Relaxed structures: Fm-3m Al(110) on P213 RhSi(110)

8 cells of Al(110) on 3 of RhSi(110), with [001] along [1-11]; the film is strained by +1.8% and +1.8% in the plane and −1.1% along its normal. The learned potential PET-MAD placed the film on the substrate, for up to three pairs of terminations. DFT then relaxed up to 6 Å on each side of the interface, with the rest of the substrate held and the rest of the film rigid, and the same atoms of each slab alone.

The interface (Al72Rh48Si48), relaxed in r2SCAN+rVV10:
168
Lattice="4.6776 6.6151 0 -9.3552 6.6151 0 0 0 38.4" pbc="T T F"
Si -6.548 6.529 6.764
Si -1.871 6.529 6.764
Si 2.807 6.529 6.764
Rh -4.191 5.916 7.291
Rh 0.487 5.916 7.291
Rh -4.191 12.531 7.291
Si -2.866 3.903 7.376
Si 1.812 3.903 7.376
Si -2.866 10.518 7.376
Rh -0.572 3.37 7.979
Rh -5.25 9.985 7.979
Rh -0.572 9.985 7.979
Rh -7.508 8.264 8.162
Rh -2.83 8.264 8.162
Rh 1.847 8.264 8.162
Si -0.441 1.096 8.699
Si -5.118 7.711 8.699
Si -0.441 7.711 8.699
Rh -6.586 5.67 8.983
Rh -1.908 5.67 8.983
Rh 2.77 5.67 8.983
Si -4.28 4.977 9.503
Si 0.398 4.977 9.503
Si -4.28 11.592 9.503
Si -1.932 3.285 9.92
Si -6.609 9.9 9.92
Si -1.932 9.9 9.92
Rh 0.469 2.641 10.541
Si -7.472 7.239 10.532
Si -2.795 7.239 10.532
Si 1.883 7.239 10.532
Rh -4.209 9.256 10.541
Rh 0.469 9.256 10.541
Rh -5.139 6.609 11.19
Rh -0.461 6.609 11.19
Rh 4.216 6.609 11.19
Rh -2.802 4.952 11.562
Rh 1.876 4.952 11.562
Rh -2.802 11.567 11.562
Rh -1.886 2.294 12.167
Si -5.108 4.353 12.167
Si -0.431 4.353 12.167
Rh -6.564 8.909 12.167
Rh -1.886 8.909 12.167
Si -5.108 10.968 12.167
Si 0.431 1.654 12.776
Si -4.247 8.269 12.776
Si 0.43 8.269 12.776
Si -6.586 6.615 13.212
Si -1.908 6.615 13.212
Si 2.769 6.615 13.212
Si -2.769 3.916 13.821
Si 1.908 3.916 13.821
Rh -4.225 5.975 13.821
Rh 0.453 5.975 13.821
Si -2.769 10.531 13.821
Rh -4.225 12.59 13.821
Rh -0.468 3.316 14.468
Rh -5.146 9.919 14.453
Rh -0.459 9.921 14.454
Rh -7.486 8.272 14.839
Rh -2.811 8.263 14.837
Rh 1.876 8.267 14.825
Si -0.455 1.052 15.436
Si -5.129 7.661 15.448
Si -0.449 7.664 15.446
Rh -6.548 5.621 15.47
Rh -1.887 5.615 15.51
Rh 2.793 5.612 15.47
Si -4.274 11.571 16.036
Si -4.243 4.959 16.078
Si 0.434 4.978 16.058
Si -1.955 9.923 16.439
Si -1.925 3.295 16.525
Si -6.609 9.91 16.53
Rh 0.433 2.621 17.113
Rh -4.284 9.233 17.101
Rh 0.477 9.242 17.092
Si -7.449 7.222 17.174
Si -2.775 7.186 17.222
Si 1.907 7.206 17.166
Rh -5.142 6.587 17.794
Rh -0.47 6.632 17.794
Rh 4.19 6.604 17.773
Rh -2.909 11.567 18.029
Rh 1.788 4.964 18.098
Rh -2.886 4.929 18.159
Si -0.493 4.331 18.531
Si -5.211 4.336 18.648
Rh -1.896 8.981 18.705
Si -5.208 10.977 18.703
Rh -6.546 8.863 18.883
Rh -1.807 2.288 18.961
Si 0.422 1.523 19.346
Si 0.517 8.353 19.316
Si -4.222 8.201 19.376
Al -6.69 6.456 19.879
Al 2.902 6.414 19.967
Al 0.241 6.031 20.232
Al -3.163 10.559 20.324
Al -3.997 5.783 20.453
Al -1.835 4.177 20.635
Al -1.28 8.701 21.029
Al -5.67 10.619 21.217
Al -7.411 8.708 21.258
Al -1.598 1.675 21.837
Al -8.766 6.409 21.852
Al -4.046 8.177 21.983
Al -6.155 4.885 22.085
Al -3.91 3.227 22.192
Al 1.016 4.526 22.183
Al -1.708 6.381 22.187
Al 0.754 7.268 23.244
Al 3.098 5.699 23.448
Al -6.369 7.339 23.399
Al -3.961 10.63 23.377
Al 0.605 2.217 23.517
Al -1.566 3.967 23.483
Al -3.99 5.703 23.512
Al -1.677 8.978 23.58
Al -6.34 9.8 24.806
Al -1.696 1.505 24.89
Al -3.97 3.161 24.923
Al 0.705 4.835 24.883
Al -6.329 4.856 24.863
Al -8.643 6.431 24.858
Al -1.611 6.483 24.9
Al -4.024 8.149 24.864
Al 0.693 2.341 26.323
Al -1.646 3.995 26.323
Al -3.984 5.648 26.323
Al 3.032 5.648 26.323
Al -6.323 7.302 26.323
Al 0.693 7.302 26.323
Al -1.646 8.956 26.323
Al -3.984 10.61 26.323
Al -1.645 1.511 27.742
Al -3.984 3.165 27.742
Al -6.323 4.819 27.742
Al 0.694 4.819 27.742
Al -8.661 6.472 27.742
Al -1.645 6.472 27.742
Al -3.984 8.126 27.742
Al -6.322 9.78 27.742
Al 0.696 2.338 29.087
Al -1.643 3.991 29.087
Al -3.982 5.645 29.087
Al 3.034 5.645 29.087
Al -6.321 7.299 29.087
Al 0.696 7.299 29.087
Al -1.643 8.953 29.087
Al -3.982 10.607 29.087
Al -1.643 1.509 30.555
Al -3.982 3.163 30.555
Al -6.32 4.816 30.555
Al 0.696 4.816 30.555
Al -8.659 6.47 30.555
Al -1.643 6.47 30.555
Al -3.982 8.124 30.555
Al -6.32 9.778 30.555
Al 0.697 2.334 31.826
Al -1.641 3.988 31.826
Al -3.98 5.642 31.826
Al 3.036 5.642 31.826
Al -6.319 7.295 31.826
Al 0.697 7.295 31.826
Al -1.641 8.949 31.826
Al -3.98 10.603 31.826

The strained slab of Fm-3m Al(110) alone (Al72), relaxed in r2SCAN+rVV10:
72
Lattice="4.6776 6.6151 0 -9.3552 6.6151 0 0 0 24" pbc="T T F"
Al 0.643 2.356 6.335
Al -1.696 4.01 6.335
Al -4.035 5.663 6.335
Al 2.982 5.664 6.335
Al -6.373 7.317 6.335
Al 0.643 7.317 6.335
Al -1.696 8.971 6.335
Al -4.035 10.625 6.335
Al -1.696 1.529 7.612
Al -4.035 3.183 7.612
Al -6.373 4.837 7.612
Al 0.643 4.837 7.612
Al -8.712 6.49 7.612
Al -1.696 6.49 7.612
Al -4.035 8.144 7.612
Al -6.373 9.798 7.612
Al 0.643 2.356 9.104
Al -1.696 4.01 9.104
Al -4.035 5.663 9.104
Al 2.982 5.664 9.104
Al -6.373 7.317 9.104
Al 0.643 7.317 9.104
Al -1.696 8.971 9.104
Al -4.035 10.625 9.104
Al -1.696 1.529 10.497
Al -4.034 3.183 10.497
Al -6.373 4.837 10.497
Al 0.643 4.837 10.497
Al -8.712 6.491 10.497
Al -1.696 6.49 10.497
Al -4.034 8.144 10.497
Al -6.373 9.798 10.497
Al 0.643 2.356 11.994
Al -1.696 4.01 11.994
Al -4.035 5.664 11.994
Al 2.982 5.664 11.994
Al -6.373 7.318 11.994
Al 0.643 7.318 11.994
Al -1.696 8.971 11.994
Al -4.035 10.625 11.994
Al -1.695 1.526 13.412
Al -4.034 3.18 13.412
Al -6.373 4.834 13.412
Al 0.644 4.834 13.412
Al -8.711 6.488 13.412
Al -1.695 6.488 13.412
Al -4.034 8.141 13.412
Al -6.373 9.795 13.412
Al 0.645 2.353 14.757
Al -1.693 4.007 14.757
Al -4.032 5.661 14.757
Al 2.984 5.661 14.757
Al -6.371 7.314 14.757
Al 0.645 7.314 14.757
Al -1.693 8.968 14.757
Al -4.032 10.622 14.757
Al -1.693 1.524 16.226
Al -4.032 3.178 16.226
Al -6.37 4.832 16.226
Al 0.646 4.832 16.226
Al -8.709 6.486 16.226
Al -1.693 6.486 16.226
Al -4.032 8.14 16.226
Al -6.37 9.793 16.226
Al 0.647 2.349 17.497
Al -1.692 4.003 17.497
Al -4.03 5.657 17.497
Al 2.986 5.657 17.497
Al -6.369 7.311 17.497
Al 0.647 7.311 17.497
Al -1.692 8.965 17.497
Al -4.03 10.618 17.497
